Relaxed point defects in NbPO5 (Pna21)

Each is one defect in a periodic cell, named by the atoms that it adds and removes. Nearby atoms may have rearranged, and its site needn't be the most stable one. Unless it was free, the lattice is the bulk crystal's, which may come from another functional.

P in place of one O atom (Nb16O79P17, charge -1), loosely relaxed in r2SCAN:
112
Lattice="0 -6.7033 -10.7022 0 6.7033 -10.7022 11.3295 -6.7033 0" pbc="T T T"
Nb 6.367 -4.465 -20.054
O 4.288 -1.129 -18.951
O 5.696 -3.548 -18.512
O 0.129 0.222 -18.51
O 8.92 -6.784 -17.391
P 7.423 -6.502 -17.444
Nb 10.621 -7.826 -17.324
O 3.223 -3.214 -17.268
O 0.93 -2.288 -17.346
Nb 4.947 -2.246 -17.334
P 2.292 1.556 -16.635
O 7.03 -5.562 -16.318
O 9.548 -2.424 -16.153
O 4.101 -0.883 -16.074
O 11.221 -6.906 -15.861
O 5.666 -3.168 -15.815
O 10.618 -4.308 -14.98
P 9.619 -3.143 -14.825
Nb 0.838 1.188 -14.782
O 4.696 -5.533 -14.663
Nb 6.408 -4.494 -14.656
P 3.905 -0.294 -14.683
O 4.671 1.035 -14.603
O 8.233 -3.709 -14.531
O 2.432 -0.067 -14.374
O 9.893 -8.96 -13.674
O 10.052 -2.246 -13.682
O 1.569 -4.164 -13.56
O 4.453 -1.252 -13.64
O 7.162 -5.978 -13.475
O 1.554 2.539 -13.433
O 0.097 0.094 -13.208
O 5.85 -3.556 -13.107
P 1.751 -3.609 -12.153
Nb 10.649 -7.836 -12.109
P 7.433 -6.514 -12.079
P 7.407 0.199 -12.09
P 1.77 3.141 -12.064
O 8.915 -6.838 -11.965
O 3.234 -3.236 -11.988
O 0.921 -2.332 -12.032
Nb 4.967 -2.264 -11.983
Nb 10.624 -1.141 -12.021
O 8.892 -0.183 -12.037
O 6.628 -7.804 -11.917
O 6.604 -1.09 -11.909
O 3.244 3.535 -11.95
O 0.94 4.419 -11.939
O 1.349 -4.624 -11.105
O 7.044 -5.522 -10.992
O 7.102 1.174 -10.962
O 1.438 2.16 -10.954
O 9.73 -9.228 -10.809
O 9.758 -2.559 -10.824
O 4.068 -0.847 -10.822
O 4.091 -7.532 -10.743
O 5.612 -9.841 -10.491
O 11.298 -6.908 -10.506
O 11.216 -0.185 -10.497
O 5.57 -3.179 -10.435
P 9.559 -9.853 -9.453
P 3.964 -0.154 -9.471
O 4.672 1.2 -9.548
O 10.339 -11.17 -9.377
P 3.906 -6.887 -9.379
Nb 0.684 -5.559 -9.352
O 10.438 -4.459 -9.366
P 9.615 -3.166 -9.434
Nb 0.733 1.07 -9.361
O 4.74 -5.609 -9.326
Nb 6.402 -4.492 -9.326
O 8.14 -3.562 -9.262
O 8.083 -10.215 -9.232
O 2.437 -6.489 -9.244
O 2.482 0.1 -9.192
O 1.481 -3.861 -8.48
O 4.616 -0.967 -8.369
O 9.965 -8.91 -8.324
O 10.011 -2.197 -8.347
O 7.169 -5.916 -8.113
O 7.084 0.783 -8.105
O 1.575 2.525 -8.138
O 5.783 -3.517 -7.798
O 0.106 0.134 -7.801
O 3.145 -2.683 -7.052
P 1.808 -3.458 -7.037
P 1.742 3.127 -6.76
Nb 10.572 -7.852 -6.684
P 7.388 -6.519 -6.737
Nb 4.996 -2.153 -6.718
O 6.616 -7.833 -6.648
O 8.885 -6.801 -6.626
O 0.757 -2.441 -6.554
O 6.709 -1.146 -6.571
O 1.333 2.151 -5.667
O 6.953 -5.583 -5.625
O 9.712 -2.555 -5.478
O 4.224 -0.776 -5.413
O 5.387 -3.267 -5.186
O 11.242 -6.931 -5.142
P 9.519 -3.192 -4.109
P 3.937 -0.154 -4.06
Nb 6.273 -4.491 -4.006
O 10.355 -4.475 -4.028
O 8.036 -3.566 -3.996
O 2.442 0.144 -3.971
Nb 0.695 1.109 -4.019
O 4.331 -1.076 -2.914
O 7.134 -5.891 -2.747
O 5.726 -3.481 -2.488
O 0.108 0.159 -2.473
Nb 4.96 -2.189 -1.299

P in place of one O atom (Nb16O79P17, charge +2, atomic moments summing to 0.6 μB), loosely relaxed in r2SCAN:
112
Lattice="0 -6.7033 -10.7022 0 6.7033 -10.7022 11.3295 -6.7033 0" pbc="T T T"
Nb 6.326 -4.486 -20.057
O 4.216 -1.139 -18.942
O 5.676 -3.535 -18.529
O 0.466 0.63 -18.152
P 7.444 -6.484 -17.458
O 8.949 -6.836 -17.403
O 0.946 -2.234 -17.415
Nb 4.943 -2.237 -17.339
Nb 10.58 -7.915 -17.243
O 3.211 -3.219 -17.241
P 1.372 1.409 -17.083
O 7.132 -5.513 -16.339
O 9.84 -2.577 -16.178
O 4.055 -0.826 -16.114
O 5.622 -3.174 -15.829
O 11.189 -7.005 -15.739
P 9.644 -3.187 -14.807
O 4.838 -5.685 -14.705
Nb 6.428 -4.489 -14.685
O 10.485 -4.466 -14.735
P 3.916 -0.251 -14.719
O 8.176 -3.526 -14.615
O 4.681 1.072 -14.632
O 2.425 0.068 -14.465
Nb 0.692 0.995 -14.463
O 10.07 -2.219 -13.696
O 9.995 -8.973 -13.64
O 1.528 -4.037 -13.638
O 4.371 -1.219 -13.647
O 7.336 -5.882 -13.476
O 1.559 2.522 -13.505
O 11.306 -6.58 -13.05
O 5.803 -3.569 -13.149
P 1.766 -3.529 -12.234
P 7.418 -6.479 -12.088
Nb 10.633 -1.146 -12.096
P 7.426 0.199 -12.085
P 1.756 3.122 -12.103
O 6.439 -7.646 -11.97
O 3.239 -3.268 -11.994
O 0.957 -2.266 -11.977
Nb 4.994 -2.262 -11.993
O 6.617 -1.096 -11.962
O 8.92 -0.177 -12.022
O 0.954 4.419 -12.015
Nb 10.542 -7.981 -11.86
O 8.823 -7.064 -11.896
O 3.233 3.444 -11.943
O 1.268 -4.624 -11.243
O 7.17 -5.461 -10.991
O 7.096 1.15 -10.951
O 1.326 2.125 -11.039
O 9.823 -2.474 -10.796
O 4.076 -0.878 -10.807
O 9.802 -9.437 -10.747
O 3.97 -7.589 -10.735
O 5.632 -9.845 -10.51
O 5.589 -3.204 -10.469
O 11.175 -6.943 -10.435
O 11.295 -0.201 -10.429
Nb 0.771 -5.485 -9.588
P 3.912 -0.207 -9.456
O 4.682 1.119 -9.461
P 3.927 -6.896 -9.387
O 4.873 -5.697 -9.372
P 9.636 -3.083 -9.416
P 9.562 -9.964 -9.327
Nb 6.466 -4.482 -9.329
O 10.451 -4.376 -9.326
O 8.164 -3.448 -9.251
O 2.423 0.124 -9.273
Nb 0.72 1.132 -9.334
O 10.366 -11.265 -9.205
O 8.087 -10.266 -9.176
O 2.496 -6.33 -9.221
O 1.613 -3.658 -8.802
O 9.981 -8.931 -8.299
O 10.056 -2.1 -8.327
O 4.403 -1.078 -8.313
O 1.596 2.54 -8.16
O 7.293 -5.853 -8.085
O 7.131 0.78 -8.123
O 5.83 -3.507 -7.819
O 0.051 0.214 -7.807
P 1.818 -3.387 -7.329
O 3.252 -3.154 -6.895
O 0.954 -2.261 -6.785
P 1.745 3.154 -6.775
O 6.56 -7.775 -6.681
Nb 10.599 -7.827 -6.678
P 7.404 -6.502 -6.716
Nb 5.024 -2.198 -6.692
O 6.671 -1.094 -6.561
O 8.877 -6.908 -6.544
O 1.24 2.201 -5.702
O 7.002 -5.566 -5.595
O 9.771 -2.576 -5.446
O 4.094 -0.866 -5.448
O 5.488 -3.232 -5.165
O 11.292 -6.946 -5.129
P 3.93 -0.211 -4.089
Nb 6.317 -4.486 -3.97
O 10.327 -4.519 -4.01
O 8.061 -3.498 -3.951
P 9.55 -3.21 -4.033
O 2.478 0.272 -3.977
Nb 0.716 1.127 -4.042
O 4.211 -1.167 -2.943
O 7.176 -5.873 -2.741
O 5.739 -3.47 -2.474
O 0.152 0.203 -2.432
Nb 4.909 -2.194 -1.304

P in place of one O atom (Nb16O79P17, charge +4, atomic moments summing to 0.6 μB), loosely relaxed in r2SCAN:
112
Lattice="0 -6.7033 -10.7022 0 6.7033 -10.7022 11.3295 -6.7033 0" pbc="T T T"
Nb 6.326 -4.523 -20.038
O 4.19 -1.067 -18.933
O 5.654 -3.491 -18.573
O 0.378 0.326 -18.476
Nb 10.54 -7.973 -17.475
O 8.943 -6.897 -17.381
P 7.419 -6.501 -17.411
O 0.931 -2.244 -17.407
Nb 4.977 -2.188 -17.368
P 1.383 0.769 -17.343
O 3.226 -3.164 -17.222
O 7.19 -5.523 -16.29
O 0.427 0.256 -16.18
O 9.655 -2.51 -16.1
O 4.066 -0.791 -16.121
O 9.977 -8.986 -15.99
O 5.701 -3.14 -15.898
O 4.755 -5.647 -14.839
O 10.488 -4.478 -14.833
P 9.589 -3.217 -14.765
P 3.93 -0.167 -14.753
P 9.601 -9.846 -14.718
Nb 6.365 -4.491 -14.702
O 2.562 0.586 -14.724
O 4.981 0.921 -14.55
O 8.166 -3.608 -14.461
Nb 0.754 1.199 -14.303
O 1.448 -3.96 -13.677
O 10.142 -2.324 -13.648
O 3.964 -1.167 -13.623
O 10.003 -9.049 -13.509
O 7.129 -5.9 -13.45
O 5.675 -3.492 -13.255
O 1.427 2.652 -13.287
O 0.122 -0.004 -13.192
P 1.732 -3.483 -12.276
O 6.431 -0.933 -12.269
P 7.412 -6.491 -12.091
Nb 4.907 -2.195 -12.075
Nb 10.604 -1.168 -12.097
P 7.424 0.222 -12.104
O 8.899 -6.898 -12.038
O 3.201 -3.262 -12.013
O 6.615 -7.783 -11.93
O 0.934 -2.246 -11.901
O 8.82 -0.408 -11.934
P 1.775 3.278 -11.899
O 3.273 3.461 -11.892
O 1.07 4.622 -11.898
Nb 10.517 -7.954 -11.823
O 1.26 -4.618 -11.31
O 7.133 -5.527 -10.958
O 7.088 1.06 -10.892
O 9.98 -2.662 -10.795
O 1.293 2.32 -10.836
O 9.705 -9.282 -10.675
O 4.133 -7.584 -10.745
O 4.106 -0.918 -10.735
O 5.663 -9.946 -10.558
O 5.64 -3.161 -10.604
O 11.18 -6.827 -10.503
O 11.163 -0.231 -10.439
Nb 0.746 -5.52 -9.734
P 9.604 -3.231 -9.458
O 10.369 -11.254 -9.364
P 3.934 -6.88 -9.425
O 2.463 -6.398 -9.394
O 4.79 -5.611 -9.37
Nb 6.384 -4.436 -9.393
P 3.899 -0.241 -9.398
O 4.699 1.058 -9.358
P 9.542 -9.972 -9.306
O 8.117 -3.416 -9.318
O 2.416 0.15 -9.338
Nb 0.734 1.106 -9.247
O 8.085 -10.294 -9.126
O 10.358 -4.505 -9.133
O 1.554 -3.887 -8.57
O 10.001 -2.182 -8.328
O 10.034 -9.039 -8.222
O 4.238 -1.119 -8.211
O 7.263 -5.758 -8.104
O 7.141 0.761 -8.074
O 1.589 2.522 -8.097
O 5.752 -3.425 -7.895
O 0.192 0.01 -7.797
P 1.784 -3.56 -7.121
P 7.443 -6.451 -6.776
O 6.585 -7.714 -6.721
O 8.928 -6.89 -6.699
O 3.205 -3.366 -6.709
P 1.781 3.153 -6.728
Nb 10.563 -7.895 -6.629
Nb 4.985 -2.226 -6.633
O 0.821 -2.622 -6.46
O 6.62 -1.092 -6.498
O 1.297 2.2 -5.652
O 7.164 -5.552 -5.59
O 3.984 -0.952 -5.387
O 5.506 -3.312 -5.195
O 11.301 -6.958 -5.137
O 10.315 -4.471 -4.133
O 8.104 -3.333 -4.101
P 3.894 -0.209 -4.064
Nb 6.464 -4.485 -3.985
Nb 0.692 1.126 -4.03
O 2.434 0.25 -3.87
O 4.293 -1.082 -2.889
O 7.48 -5.657 -2.678
O 5.767 -3.458 -2.544
O 0.001 0.23 -2.448
Nb 4.997 -2.211 -1.326
